Relaxed structures: P63/mmc Ru(0001) on Pbcn AlTaO4(010)

10 cells of Ru(0001) on 3 of AlTaO4(010), with [1-100] along [001]; the film is strained by +1.6% and −0.8% in the plane and +0.0% along its normal. The learned potential PET-MAD placed the film on the substrate, for up to three pairs of terminations. DFT then relaxed up to 6 Å on each side of the interface, with the rest of the substrate held and the rest of the film rigid, and the same atoms of each slab alone.

The interface (Al24O96Ru60Ta24), relaxed in r2SCAN+rVV10:
204
Lattice="0 4.7488 0 -13.3875 0 0 0 0 48" pbc="T T F"
O -10.104 2.503 7.01
O -5.641 2.503 7.01
O -1.179 2.503 7.01
O -12.207 4.622 7.009
O -7.744 4.622 7.009
O -3.282 4.622 7.009
Al -8.925 1.188 7.371
Al -4.462 1.188 7.371
Al 0 1.188 7.371
Ta -11.156 3.562 8.191
Ta -6.694 3.562 8.191
Ta -2.231 3.562 8.191
O -9.89 0.291 8.551
O -5.427 0.291 8.551
O -0.965 0.291 8.551
O -12.423 2.085 8.55
O -7.96 2.085 8.55
O -3.498 2.085 8.55
O -10.164 2.721 9.929
O -5.701 2.721 9.929
O -1.238 2.721 9.929
O -12.149 4.404 9.929
O -7.687 4.404 9.929
O -3.224 4.404 9.929
Ta -8.926 1.187 10.23
Ta -4.463 1.187 10.23
Ta -0.001 1.187 10.23
Al -11.157 3.561 11.297
Al -6.694 3.561 11.297
Al -2.232 3.561 11.297
O -10.113 0.355 11.437
O -5.65 0.355 11.437
O -1.188 0.355 11.437
O -12.198 2.018 11.435
O -7.735 2.018 11.435
O -3.273 2.018 11.435
O -10.118 2.737 12.715
O -5.655 2.737 12.715
O -1.193 2.737 12.715
O -12.195 4.386 12.715
O -7.732 4.386 12.715
O -3.27 4.386 12.715
Al -11.156 1.187 12.802
Al -6.694 1.187 12.802
Al -2.231 1.187 12.802
Ta -8.925 3.562 13.966
Ta -4.463 3.562 13.966
Ta 0 3.562 13.966
O -10.146 0.387 14.18
O -5.683 0.387 14.18
O -1.221 0.387 14.18
O -12.167 1.987 14.18
O -7.704 1.987 14.18
O -3.242 1.987 14.18
O -9.935 2.762 15.593
O -5.473 2.762 15.593
O -1.01 2.762 15.593
O -12.377 4.362 15.593
O -7.915 4.362 15.593
O -3.452 4.362 15.593
Ta -11.156 1.187 15.807
Ta -6.694 1.187 15.807
Ta -2.231 1.187 15.807
Al -8.925 3.562 16.971
Al -4.463 3.562 16.971
Al 0 3.562 16.971
O -9.964 0.363 17.058
O -5.501 0.363 17.058
O -1.039 0.363 17.058
O -12.349 2.011 17.058
O -7.886 2.011 17.058
O -3.424 2.011 17.058
O -9.964 2.737 18.344
O -5.501 2.737 18.344
O -1.039 2.737 18.344
O -12.349 4.386 18.344
O -7.886 4.386 18.344
O -3.424 4.386 18.344
Al -8.925 1.187 18.432
Al -4.463 1.187 18.432
Al 0 1.187 18.432
Ta -11.156 3.562 19.595
Ta -6.694 3.562 19.595
Ta -2.231 3.562 19.595
O -9.935 0.387 19.809
O -5.473 0.387 19.809
O -1.01 0.387 19.809
O -12.377 1.987 19.809
O -7.915 1.987 19.809
O -3.452 1.987 19.809
O -10.146 2.762 21.223
O -5.683 2.762 21.223
O -1.221 2.762 21.223
O -12.167 4.362 21.223
O -7.704 4.362 21.223
O -3.242 4.362 21.223
Ta -8.925 1.187 21.437
Ta -4.463 1.187 21.437
Ta 0 1.187 21.437
Al -11.156 3.562 22.6
Al -6.694 3.562 22.6
Al -2.231 3.562 22.6
O -10.118 0.363 22.688
O -5.655 0.363 22.688
O -1.193 0.363 22.688
O -12.195 2.011 22.688
O -7.732 2.011 22.688
O -3.27 2.011 22.688
O -10.113 2.743 23.985
O -5.646 2.734 23.972
O -1.196 2.737 23.972
O -12.203 4.391 23.966
O -7.734 4.383 23.985
O -3.271 4.385 23.976
Al -11.156 1.191 24.066
Al -6.692 1.185 24.07
Al -2.233 1.187 24.074
Ta -8.924 3.564 25.235
Ta -4.46 3.553 25.215
Ta -0.001 3.571 25.206
O -10.165 0.371 25.438
O -5.681 0.365 25.44
O -1.237 0.377 25.447
O -12.17 2.011 25.429
O -7.681 2.008 25.444
O -3.225 1.998 25.453
O -12.459 4.431 26.837
O -9.841 2.679 26.886
O -5.383 2.695 26.861
O -0.974 2.726 26.882
O -8.01 4.446 26.893
O -3.48 4.399 26.882
Ta -11.164 1.2 27.078
Ta -6.685 1.183 27.087
Ta -2.225 1.188 27.101
Al -13.377 3.577 28.164
Al -8.933 3.564 28.238
Al -4.452 3.565 28.181
O -10.24 0.159 28.335
O -5.662 0.179 28.317
O -12.194 2.202 28.313
O -1.153 0.262 28.378
O -3.289 2.1 28.399
O -7.627 2.21 28.359
Ru -10.885 0.027 30.486
Ru -5.591 0.03 30.474
Ru -2.908 0.023 30.548
Ru -0.254 0.048 30.458
Ru -12.248 2.377 30.456
Ru -6.973 2.386 30.48
Ru -4.168 2.389 30.484
Ru -1.582 2.386 30.54
Ru -8.258 0.008 30.583
Ru -9.585 2.415 30.582
Ru -12.274 0.826 32.518
Ru -10.948 3.209 32.541
Ru -5.579 3.196 32.516
Ru -2.897 3.221 32.547
Ru -0.217 3.208 32.514
Ru -9.598 0.814 32.608
Ru -6.897 0.846 32.574
Ru -4.239 0.81 32.56
Ru -1.565 0.842 32.607
Ru -8.242 3.198 32.561
Ru -10.947 0.024 34.678
Ru -8.243 0.031 34.686
Ru -5.581 0.018 34.682
Ru -2.903 0.03 34.69
Ru -0.218 0.026 34.671
Ru -12.277 2.406 34.675
Ru -9.603 2.41 34.684
Ru -6.91 2.4 34.692
Ru -4.243 2.407 34.675
Ru -1.559 2.407 34.697
Ru -12.273 0.834 36.83
Ru -9.595 0.834 36.83
Ru -6.918 0.834 36.83
Ru -4.24 0.834 36.83
Ru -1.563 0.834 36.83
Ru -10.934 3.208 36.83
Ru -8.256 3.208 36.83
Ru -5.579 3.208 36.83
Ru -2.901 3.208 36.83
Ru -0.224 3.208 36.83
Ru -10.933 0.035 38.978
Ru -8.255 0.035 38.978
Ru -5.578 0.035 38.978
Ru -2.9 0.035 38.978
Ru -0.223 0.035 38.978
Ru -12.272 2.41 38.978
Ru -9.594 2.41 38.978
Ru -6.917 2.41 38.978
Ru -4.239 2.41 38.978
Ru -1.562 2.41 38.978
Ru -12.271 0.841 41.027
Ru -9.594 0.841 41.027
Ru -6.916 0.841 41.027
Ru -4.239 0.841 41.027
Ru -1.561 0.841 41.027
Ru -10.932 3.215 41.027
Ru -8.255 3.215 41.027
Ru -5.577 3.215 41.027
Ru -2.9 3.215 41.027
Ru -0.222 3.215 41.027

The strained slab of P63/mmc Ru(0001) alone (Ru60), relaxed in r2SCAN+rVV10:
60
Lattice="0 4.7488 0 -13.3875 0 0 0 0 24" pbc="T T F"
Ru -10.924 0.027 6.738
Ru -8.247 0.027 6.738
Ru -5.569 0.027 6.738
Ru -2.892 0.027 6.738
Ru -0.214 0.027 6.738
Ru -12.263 2.401 6.738
Ru -9.585 2.401 6.738
Ru -6.908 2.401 6.738
Ru -4.23 2.401 6.738
Ru -1.553 2.401 6.738
Ru -12.263 0.837 8.782
Ru -9.585 0.837 8.782
Ru -6.908 0.837 8.782
Ru -4.23 0.837 8.782
Ru -1.553 0.837 8.782
Ru -10.924 3.211 8.782
Ru -8.247 3.211 8.782
Ru -5.569 3.211 8.782
Ru -2.892 3.211 8.782
Ru -0.214 3.211 8.782
Ru -10.924 0.041 10.905
Ru -8.247 0.041 10.905
Ru -5.569 0.041 10.905
Ru -2.892 0.041 10.905
Ru -0.214 0.041 10.905
Ru -12.263 2.416 10.905
Ru -9.585 2.416 10.905
Ru -6.908 2.416 10.905
Ru -4.23 2.416 10.905
Ru -1.553 2.416 10.905
Ru -12.263 0.839 13.056
Ru -9.585 0.839 13.056
Ru -6.908 0.839 13.056
Ru -4.231 0.839 13.056
Ru -1.553 0.839 13.056
Ru -10.924 3.213 13.056
Ru -8.247 3.213 13.056
Ru -5.569 3.213 13.056
Ru -2.892 3.213 13.056
Ru -0.214 3.213 13.056
Ru -10.923 0.04 15.204
Ru -8.246 0.04 15.204
Ru -5.568 0.04 15.204
Ru -2.891 0.04 15.204
Ru -0.213 0.04 15.204
Ru -12.262 2.415 15.204
Ru -9.584 2.415 15.204
Ru -6.907 2.415 15.204
Ru -4.229 2.415 15.204
Ru -1.552 2.415 15.204
Ru -12.261 0.846 17.253
Ru -9.584 0.846 17.253
Ru -6.906 0.846 17.253
Ru -4.229 0.846 17.253
Ru -1.551 0.846 17.253
Ru -10.922 3.22 17.253
Ru -8.245 3.22 17.253
Ru -5.567 3.22 17.253
Ru -2.89 3.22 17.253
Ru -0.212 3.22 17.253
